Relaxed structures from a DFT study of Sn on Ga's site at the Ga core of the Lomer edge dislocation in GaP (F-43m)

They can include metastable forms and reference structures, such as a clean host or a free molecule. Learned potentials proposed many of the starting structures, and made any amorphous part.

The defect in the dipole's cell (Ga279P280Sn, net moment 1 μB), relaxed in r2SCAN:
560
Lattice="19.1433 -19.3605 -1.9294 19.1434 19.3605 1.9258 0 0 15.4207" pbc="T T T"
Ga 19.154 -17.302 -0.003
P 17.365 -15.855 -0.002
P 21.17 -15.919 -0.004
Ga 19.657 -11.765 -0.003
Ga 23.484 -11.805 -0.008
Ga 15.907 -11.668 -0.002
Ga 12.145 -11.508 -0.001
P 25.479 -10.451 -0.008
P 21.594 -10.382 -0.003
P 10.207 -10.253 -0.001
P 14.076 -10.259 -0.001
P 17.819 -10.333 -0.002
Ga 8.295 -6.414 0
Ga 12.12 -6.414 -0.001
Ga 15.875 -6.31 -0.001
Ga 19.601 -6.221 -0.002
Ga 23.46 -6.204 -0.003
Ga 27.386 -6.131 -0.005
Ga 31.317 -6.132 -0.005
P 10.207 -5.159 -0.001
P 6.458 -5.023 -0.001
P 13.957 -5.024 -0.001
P 17.663 -4.843 -0.002
P 21.476 -4.828 -0.002
P 25.364 -4.772 -0.002
P 33.339 -4.772 -0.004
P 29.352 -4.676 -0.004
Ga 8.996 -1.192 0
Ga 11.42 -1.193 -0.001
Ga 5.304 -0.803 -0.005
Ga 15.111 -0.802 -0.006
Ga 1.454 -0.717 -0.001
Ga 18.962 -0.717 -0.002
Ga 22.846 -0.669 -0.002
Ga 35.856 -0.667 -0.004
Ga 26.781 -0.579 -0.002
Ga 31.919 -0.578 -0.003
P 10.205 2.901 1.827
P 18.777 -18.647 1.926
Ga 21.377 -14.555 1.925
Ga 17.582 -14.499 1.926
P 23.383 -13.195 1.925
P 19.539 -13.128 1.926
P 15.832 -12.99 1.926
Ga 10.207 -8.964 1.927
Ga 14.068 -8.967 1.926
Ga 17.825 -8.994 1.926
Ga 21.603 -8.994 1.925
Ga 25.485 -9.02 1.925
Ga 29.351 -9.024 1.925
P 8.273 -7.702 1.927
P 12.141 -7.702 1.927
P 15.948 -7.624 1.926
P 19.693 -7.59 1.926
P 23.534 -7.611 1.925
P 27.415 -7.57 1.925
Ga 10.208 -3.881 1.927
Ga 6.574 -3.718 1.927
Ga 13.842 -3.719 1.927
Ga 17.478 -3.488 1.925
Ga 21.299 -3.452 1.926
Ga 25.238 -3.369 1.926
Ga 33.464 -3.369 1.924
Ga 29.351 -3.236 1.925
P 8.449 -2.429 1.926
P 11.967 -2.43 1.926
P 4.909 -2.137 1.924
P 15.506 -2.137 1.923
P 19.294 -2.067 1.926
P 23.155 -2.034 1.926
P 35.547 -2.033 1.924
P 27.161 -1.926 1.925
P 31.541 -1.926 1.925
Ga 7.784 1.796 1.915
Ga 12.633 1.794 1.917
Ga 3.856 2.003 1.925
Ga 16.559 2.004 1.924
Ga 20.404 2.058 1.926
Ga 24.17 2.124 1.926
Ga 34.531 2.124 1.924
Ga 27.7 2.568 1.926
Ga 31 2.567 1.924
P 5.963 3.33 1.92
P 14.452 3.33 1.92
P 18.389 3.441 1.926
P 22.192 3.506 1.926
P 25.759 3.772 1.926
P 32.941 3.771 1.924
P 29.35 4.117 1.925
Ga 8.258 7.451 1.886
Ga 12.157 7.452 1.884
Ga 16.075 7.555 1.922
Ga 19.901 7.596 1.925
Ga 23.651 7.693 1.926
Ga 27.413 7.853 1.925
P 10.208 8.888 1.923
P 14.08 8.909 1.922
P 17.964 8.978 1.926
P 21.738 9.028 1.926
P 25.482 9.102 1.926
Ga 19.958 13.14 1.926
Ga 23.684 13.051 1.925
Ga 16.099 13.157 1.926
P 18.083 14.533 1.926
P 21.895 14.518 1.925
Ga 19.154 -17.302 3.854
P 17.366 -15.854 3.854
P 21.17 -15.919 3.854
Ga 19.656 -11.765 3.855
Ga 23.485 -11.804 3.858
Ga 15.907 -11.668 3.854
Ga 12.145 -11.508 3.854
P 21.594 -10.382 3.854
P 25.479 -10.45 3.858
P 10.207 -10.253 3.855
P 14.076 -10.258 3.854
P 17.819 -10.333 3.854
Ga 8.295 -6.414 3.855
Ga 12.12 -6.414 3.854
Ga 15.875 -6.31 3.854
Ga 19.601 -6.221 3.853
Ga 23.46 -6.204 3.854
Ga 27.386 -6.132 3.855
Ga 31.317 -6.132 3.855
P 10.207 -5.159 3.855
P 6.458 -5.024 3.855
P 13.957 -5.024 3.854
P 17.664 -4.843 3.854
P 21.476 -4.828 3.853
P 25.364 -4.772 3.853
P 33.339 -4.772 3.852
P 29.352 -4.677 3.854
Ga 8.997 -1.196 3.855
Ga 11.42 -1.197 3.855
Ga 5.298 -0.808 3.855
Ga 15.117 -0.808 3.854
Ga 1.451 -0.718 3.855
Ga 18.964 -0.719 3.854
Ga 22.847 -0.669 3.854
Ga 35.855 -0.668 3.851
Ga 26.782 -0.579 3.853
Ga 31.919 -0.578 3.852
P 7.408 0.496 3.854
P 13.008 0.495 3.856
P 3.506 0.661 3.856
P 16.909 0.661 3.854
P 20.782 0.712 3.854
P 24.658 0.797 3.854
P 34.044 0.798 3.852
P 28.231 1.292 3.853
P 30.468 1.291 3.852
Sn 10.207 4.448 3.858
Ga 6.09 4.695 3.854
Ga 14.324 4.694 3.854
Ga 18.182 4.805 3.854
Ga 21.976 4.861 3.854
Ga 25.661 5.092 3.853
Ga 33.039 5.091 3.852
Ga 29.351 5.361 3.853
P 8.151 6.038 3.854
P 12.263 6.038 3.852
P 16.175 6.164 3.855
P 20.019 6.233 3.854
P 23.724 6.371 3.853
P 27.419 6.572 3.853
P 31.281 6.572 3.852
Ga 14.074 10.34 3.855
Ga 17.956 10.367 3.854
Ga 21.733 10.367 3.853
Ga 25.49 10.394 3.853
P 23.61 11.737 3.853
P 12.144 11.791 3.854
P 16.025 11.75 3.854
P 19.865 11.771 3.854
Ga 18.26 15.909 3.853
Ga 22.08 15.873 3.853
P 20.264 17.294 3.853
P 18.778 -18.647 5.781
Ga 21.389 -14.553 5.782
Ga 17.586 -14.499 5.782
P 23.4 -13.201 5.783
P 19.545 -13.13 5.782
P 15.835 -12.991 5.782
Ga 10.207 -8.964 5.782
Ga 14.068 -8.967 5.782
Ga 17.825 -8.994 5.782
Ga 21.602 -8.993 5.783
Ga 25.482 -9.019 5.789
Ga 29.352 -9.026 5.788
P 8.273 -7.702 5.783
P 12.141 -7.702 5.782
P 15.948 -7.624 5.782
P 19.693 -7.589 5.782
P 23.533 -7.609 5.783
P 27.415 -7.57 5.782
Ga 10.208 -3.882 5.783
Ga 6.574 -3.718 5.782
Ga 13.842 -3.719 5.782
Ga 17.478 -3.488 5.782
Ga 21.299 -3.452 5.781
Ga 25.238 -3.369 5.781
Ga 33.465 -3.369 5.78
Ga 29.351 -3.236 5.781
P 8.449 -2.429 5.783
P 11.966 -2.43 5.783
P 4.91 -2.136 5.785
P 15.506 -2.137 5.785
P 19.294 -2.067 5.782
P 23.155 -2.034 5.782
P 35.547 -2.032 5.779
P 27.161 -1.926 5.781
P 31.541 -1.926 5.78
Ga 7.778 1.794 5.794
Ga 12.636 1.794 5.795
Ga 3.857 2.004 5.785
Ga 16.559 2.003 5.784
Ga 20.404 2.058 5.782
Ga 24.169 2.124 5.781
Ga 34.532 2.125 5.78
Ga 27.7 2.568 5.781
Ga 31 2.567 5.779
P 5.963 3.331 5.79
P 14.453 3.331 5.79
P 18.388 3.441 5.783
P 22.192 3.506 5.782
P 25.758 3.772 5.781
P 32.942 3.772 5.78
P 29.35 4.116 5.78
Ga 8.258 7.452 5.823
Ga 12.158 7.45 5.82
Ga 16.075 7.555 5.787
Ga 19.902 7.596 5.782
Ga 23.651 7.693 5.781
Ga 27.413 7.853 5.781
P 10.208 8.887 5.785
P 14.08 8.91 5.787
P 17.965 8.978 5.782
P 21.739 9.029 5.781
P 25.482 9.102 5.781
Ga 19.958 13.14 5.781
Ga 23.684 13.051 5.781
Ga 16.099 13.157 5.782
P 18.083 14.533 5.781
P 21.895 14.518 5.781
P 10.207 2.895 5.883
Ga 19.16 -17.3 7.708
P 17.369 -15.855 7.709
P 21.179 -15.919 7.708
Ga 19.659 -11.765 7.709
Ga 23.49 -11.804 7.711
Ga 15.907 -11.668 7.709
Ga 12.145 -11.508 7.709
P 25.489 -10.461 7.709
P 21.596 -10.384 7.709
P 10.207 -10.253 7.71
P 14.076 -10.259 7.709
P 17.82 -10.334 7.709
Ga 8.295 -6.414 7.71
Ga 12.12 -6.414 7.71
Ga 15.875 -6.309 7.71
Ga 19.6 -6.221 7.709
Ga 23.459 -6.203 7.71
Ga 27.386 -6.131 7.709
Ga 31.317 -6.131 7.709
P 10.207 -5.159 7.711
P 6.458 -5.023 7.711
P 13.957 -5.024 7.71
P 17.663 -4.843 7.71
P 21.475 -4.827 7.71
P 25.363 -4.771 7.709
P 33.339 -4.771 7.708
P 29.352 -4.676 7.708
Ga 8.996 -1.193 7.71
Ga 11.419 -1.193 7.71
Ga 5.303 -0.803 7.715
Ga 15.112 -0.803 7.715
Ga 1.454 -0.716 7.711
Ga 18.962 -0.717 7.71
Ga 22.846 -0.668 7.709
Ga 35.857 -0.667 7.707
Ga 26.781 -0.578 7.709
Ga 31.919 -0.578 7.708
P 7.409 0.498 7.727
P 13.006 0.498 7.727
P 3.509 0.662 7.714
P 16.907 0.662 7.712
P 20.781 0.713 7.71
P 24.657 0.798 7.708
P 34.045 0.798 7.707
P 28.231 1.291 7.709
P 30.469 1.291 7.707
Ga 6.14 4.717 7.718
Ga 14.276 4.716 7.718
Ga 18.171 4.807 7.712
Ga 21.972 4.861 7.709
Ga 25.66 5.092 7.708
Ga 33.041 5.091 7.707
Ga 29.351 5.361 7.707
P 8.243 5.968 7.716
P 12.173 5.969 7.716
P 16.159 6.159 7.712
P 20.013 6.231 7.71
P 23.722 6.37 7.709
P 27.419 6.572 7.708
P 31.282 6.572 7.708
Ga 14.078 10.341 7.718
Ga 17.957 10.367 7.711
Ga 21.733 10.367 7.709
Ga 25.49 10.394 7.709
P 23.611 11.738 7.709
P 12.145 11.79 7.712
P 16.026 11.752 7.711
P 19.865 11.772 7.709
Ga 18.26 15.909 7.709
Ga 22.08 15.873 7.709
P 20.264 17.294 7.709
Ga 10.209 4.466 7.752
P 18.781 -18.646 9.636
Ga 21.392 -14.552 9.635
Ga 17.587 -14.499 9.636
P 23.403 -13.203 9.635
P 19.547 -13.131 9.636
P 15.835 -12.991 9.636
Ga 10.207 -8.964 9.637
Ga 14.068 -8.967 9.637
Ga 17.825 -8.994 9.637
Ga 21.603 -8.993 9.636
Ga 25.485 -9.025 9.635
Ga 29.351 -9.03 9.635
P 8.273 -7.703 9.638
P 12.141 -7.703 9.637
P 15.948 -7.624 9.637
P 19.693 -7.59 9.636
P 23.535 -7.611 9.636
P 27.415 -7.572 9.635
Ga 10.207 -3.881 9.638
Ga 6.575 -3.717 9.638
Ga 13.84 -3.717 9.638
Ga 17.476 -3.486 9.638
Ga 21.297 -3.451 9.637
Ga 25.237 -3.368 9.636
Ga 33.466 -3.368 9.635
Ga 29.351 -3.235 9.636
P 8.45 -2.428 9.638
P 11.965 -2.429 9.638
P 4.911 -2.135 9.642
P 15.504 -2.135 9.641
P 19.292 -2.066 9.638
P 23.153 -2.033 9.637
P 35.549 -2.032 9.635
P 27.16 -1.925 9.636
P 31.542 -1.925 9.635
Ga 7.846 1.832 9.643
Ga 12.569 1.832 9.643
Ga 3.875 2.012 9.639
Ga 16.541 2.011 9.638
Ga 20.398 2.059 9.637
Ga 24.168 2.124 9.636
Ga 34.533 2.125 9.635
Ga 27.7 2.569 9.636
Ga 31 2.568 9.634
P 10.208 2.978 9.648
P 5.983 3.33 9.64
P 14.432 3.33 9.64
P 18.38 3.441 9.638
P 22.189 3.505 9.637
P 25.758 3.772 9.636
P 32.943 3.771 9.635
P 29.35 4.117 9.635
Ga 8.268 7.422 9.645
Ga 12.149 7.422 9.645
Ga 16.069 7.556 9.64
Ga 19.9 7.596 9.637
Ga 23.65 7.693 9.636
Ga 27.413 7.852 9.636
P 10.208 8.88 9.638
P 14.07 8.9 9.639
P 17.962 8.977 9.637
P 21.738 9.028 9.636
P 25.482 9.102 9.636
Ga 19.958 13.14 9.637
Ga 23.684 13.052 9.636
Ga 16.1 13.158 9.639
P 18.083 14.534 9.638
P 21.895 14.518 9.637
Ga 19.16 -17.3 11.563
P 17.369 -15.854 11.564
P 21.179 -15.919 11.562
Ga 19.658 -11.765 11.563
Ga 23.49 -11.804 11.56
Ga 15.907 -11.668 11.564
Ga 12.145 -11.508 11.565
P 25.489 -10.46 11.561
P 21.596 -10.384 11.563
P 10.207 -10.253 11.565
P 14.076 -10.259 11.564
P 17.82 -10.334 11.564
Ga 8.295 -6.414 11.565
Ga 12.12 -6.414 11.565
Ga 15.874 -6.309 11.564
Ga 19.6 -6.221 11.564
Ga 23.459 -6.203 11.562
Ga 27.385 -6.132 11.562
Ga 31.317 -6.132 11.561
P 10.207 -5.159 11.565
P 6.459 -5.023 11.565
P 13.956 -5.024 11.565
P 17.663 -4.843 11.564
P 21.475 -4.827 11.563
P 25.363 -4.771 11.563
P 33.339 -4.771 11.562
P 29.352 -4.677 11.563
Ga 8.997 -1.19 11.565
Ga 11.419 -1.19 11.565
Ga 5.315 -0.793 11.565
Ga 15.101 -0.794 11.565
Ga 1.458 -0.714 11.566
Ga 18.957 -0.715 11.565
Ga 22.844 -0.668 11.564
Ga 35.858 -0.666 11.562
Ga 26.781 -0.578 11.563
Ga 31.92 -0.578 11.563
P 7.421 0.511 11.565
P 12.994 0.511 11.565
P 3.514 0.665 11.566
P 16.901 0.665 11.564
P 20.778 0.714 11.565
P 24.656 0.798 11.564
P 34.046 0.798 11.563
P 28.231 1.292 11.564
P 30.469 1.291 11.562
Ga 10.208 4.456 11.565
Ga 6.147 4.717 11.565
Ga 14.269 4.717 11.565
Ga 18.167 4.808 11.565
Ga 21.97 4.862 11.564
Ga 25.659 5.092 11.564
Ga 33.041 5.092 11.563
Ga 29.351 5.361 11.563
P 8.247 5.968 11.565
P 12.169 5.968 11.565
P 16.156 6.157 11.565
P 20.011 6.23 11.564
P 23.722 6.37 11.564
P 27.419 6.572 11.563
P 31.282 6.572 11.563
Ga 14.074 10.335 11.565
Ga 17.955 10.367 11.564
Ga 21.733 10.367 11.564
Ga 25.49 10.393 11.564
P 16.024 11.749 11.565
P 23.611 11.737 11.564
P 12.144 11.788 11.565
P 19.865 11.771 11.564
Ga 18.262 15.911 11.565
Ga 22.082 15.874 11.565
P 20.266 17.295 11.565
P 18.778 -18.647 13.49
Ga 21.388 -14.553 13.489
Ga 17.586 -14.499 13.491
P 23.4 -13.201 13.488
P 19.545 -13.13 13.491
P 15.835 -12.991 13.492
Ga 10.207 -8.964 13.492
Ga 14.068 -8.967 13.492
Ga 17.825 -8.994 13.491
Ga 21.602 -8.993 13.489
Ga 25.482 -9.02 13.482
Ga 29.351 -9.025 13.482
P 8.273 -7.702 13.493
P 12.141 -7.702 13.492
P 15.947 -7.624 13.492
P 19.693 -7.59 13.491
P 23.533 -7.609 13.489
P 27.414 -7.57 13.489
Ga 10.208 -3.881 13.492
Ga 6.575 -3.716 13.492
Ga 13.841 -3.717 13.492
Ga 17.477 -3.487 13.491
Ga 21.298 -3.452 13.491
Ga 25.238 -3.369 13.491
Ga 33.465 -3.369 13.489
Ga 29.351 -3.236 13.489
P 8.45 -2.428 13.492
P 11.965 -2.429 13.492
P 4.911 -2.135 13.489
P 15.505 -2.135 13.489
P 19.293 -2.066 13.491
P 23.154 -2.033 13.491
P 35.548 -2.032 13.489
P 27.161 -1.926 13.491
P 31.541 -1.926 13.49
Ga 7.847 1.832 13.487
Ga 12.569 1.832 13.488
Ga 3.875 2.012 13.492
Ga 16.54 2.012 13.491
Ga 20.398 2.06 13.492
Ga 24.166 2.125 13.491
Ga 34.534 2.125 13.49
Ga 27.699 2.568 13.491
Ga 31.001 2.567 13.49
P 10.207 2.977 13.481
P 5.983 3.33 13.49
P 14.432 3.33 13.49
P 18.38 3.441 13.492
P 22.188 3.506 13.491
P 25.757 3.772 13.491
P 32.943 3.771 13.49
P 29.35 4.116 13.491
Ga 8.267 7.423 13.484
Ga 12.149 7.422 13.485
Ga 16.069 7.556 13.49
Ga 19.9 7.596 13.491
Ga 23.65 7.693 13.491
Ga 27.413 7.852 13.491
P 10.208 8.88 13.491
P 14.07 8.9 13.491
P 17.962 8.977 13.492
P 21.738 9.028 13.491
P 25.482 9.102 13.491
Ga 19.958 13.14 13.492
Ga 23.684 13.052 13.491
Ga 16.1 13.157 13.49
P 18.083 14.534 13.491
P 21.895 14.518 13.492
P 7.409 0.499 15.404
P 13.007 0.498 15.404
P 3.508 0.662 15.417
P 16.907 0.662 15.416
P 20.781 0.713 15.419
P 24.657 0.798 15.418
P 34.045 0.798 15.417
P 28.231 1.291 15.419
P 30.468 1.29 15.417
Ga 10.206 4.467 15.377
Ga 6.139 4.717 15.412
Ga 14.276 4.716 15.413
Ga 18.17 4.807 15.418
Ga 21.972 4.861 15.419
Ga 25.66 5.092 15.419
Ga 33.041 5.091 15.418
Ga 29.351 5.361 15.418
P 8.242 5.969 15.414
P 12.172 5.968 15.413
P 16.158 6.158 15.418
P 20.013 6.231 15.419
P 23.722 6.37 15.419
P 27.419 6.572 15.418
P 31.282 6.572 15.418
Ga 14.077 10.34 15.412
Ga 17.956 10.367 15.418
Ga 21.733 10.367 15.418
Ga 25.49 10.394 15.419
P 23.611 11.737 15.418
P 12.145 11.79 15.418
P 16.026 11.752 15.418
P 19.865 11.771 15.419
Ga 18.261 15.91 15.419
Ga 22.082 15.874 15.418
P 20.266 17.295 15.418
